Relaxed structures: AgInSnTe4

In AgInSnTe4, every Ag atom was replaced by Na, Cu or Au. Each began in the structure of AgInSnTe4, and the atoms and the lattice relaxed within its symmetry.

AgInSnTe4 (I-4), relaxed in PBEsol (GPAW):
{"group": "I-4", "cell": {"a": 6.151, "c": 12.158}, "sites": [["Ag", "2a", 0, 0, 0], ["In", "2d", 0, 0.5, 0.75], ["Sn", "2b", 0, 0, 0.5], ["Te", "8g", 0.2143, 0.7176, 0.1389]]}

NaInSnTe4 (I-4), relaxed in PBEsol (GPAW):
{"group": "I-4", "cell": {"a": 6.796, "c": 11.063}, "sites": [["In", "2d", 0, 0.5, 0.75], ["Na", "2a", 0, 0, 0], ["Sn", "2b", 0, 0, 0.5], ["Te", "8g", 0.212, 0.2476, 0.3509]]}

NaInSnTe4 (I-4), relaxed in r2SCAN (VASP):
{"group": "I-4", "cell": {"a": 6.96, "c": 11.234}, "sites": [["In", "2d", 0, 0.5, 0.75], ["Na", "2a", 0, 0, 0], ["Sn", "2b", 0, 0, 0.5], ["Te", "8g", 0.2201, 0.2372, 0.3567]]}

CuInSnTe4 (I-4), relaxed in PBEsol (GPAW):
{"group": "I-4", "cell": {"a": 6.029, "c": 12.095}, "sites": [["Cu", "2a", 0, 0, 0], ["In", "2d", 0, 0.5, 0.75], ["Sn", "2b", 0, 0, 0.5], ["Te", "8g", 0.2004, 0.7325, 0.1323]]}

CuInSnTe4 (I-4), relaxed in r2SCAN (VASP):
{"group": "I-4", "cell": {"a": 6.132, "c": 12.372}, "sites": [["Cu", "2a", 0, 0, 0], ["In", "2d", 0, 0.5, 0.75], ["Sn", "2b", 0, 0, 0.5], ["Te", "8g", 0.2104, 0.7386, 0.1288]]}

AuInSnTe4 (I-4), relaxed in PBEsol (GPAW):
{"group": "I-4", "cell": {"a": 6.132, "c": 12.144}, "sites": [["Au", "2a", 0, 0, 0], ["In", "2d", 0, 0.5, 0.75], ["Sn", "2b", 0, 0, 0.5], ["Te", "8g", 0.2103, 0.7197, 0.138]]}

AuInSnTe4 (I-4), relaxed in r2SCAN (VASP):
{"group": "I-4", "cell": {"a": 6.253, "c": 12.385}, "sites": [["Au", "2a", 0, 0, 0], ["In", "2d", 0, 0.5, 0.75], ["Sn", "2b", 0, 0, 0.5], ["Te", "8g", 0.2208, 0.727, 0.134]]}

AuInSnTe4 (I-4), held on the lattice of AgInSnTe4, relaxed in HSE06 (VASP):
{"group": "I-4", "cell": {"a": 6.318, "c": 12.331}, "sites": [["Au", "2a", 0, 0, 0], ["In", "2d", 0, 0.5, 0.75], ["Sn", "2b", 0, 0, 0.5], ["Te", "8g", 0.2268, 0.729, 0.1331]]}

AuInSnTe4 (I-4), held on the lattice of AgInSnTe4, relaxed in PBEsol (GPAW):
{"group": "I-4", "cell": {"a": 6.151, "c": 12.157}, "sites": [["Au", "2a", 0, 0, 0], ["In", "2d", 0, 0.5, 0.75], ["Sn", "2b", 0, 0, 0.5], ["Te", "8g", 0.2112, 0.7206, 0.1376]]}

AuInSnTe4 (I-4), held on the lattice of AgInSnTe4, relaxed in r2SCAN (VASP):
{"group": "I-4", "cell": {"a": 6.311, "c": 12.358}, "sites": [["Au", "2a", 0, 0, 0], ["In", "2d", 0, 0.5, 0.75], ["Sn", "2b", 0, 0, 0.5], ["Te", "8g", 0.2233, 0.7292, 0.1334]]}
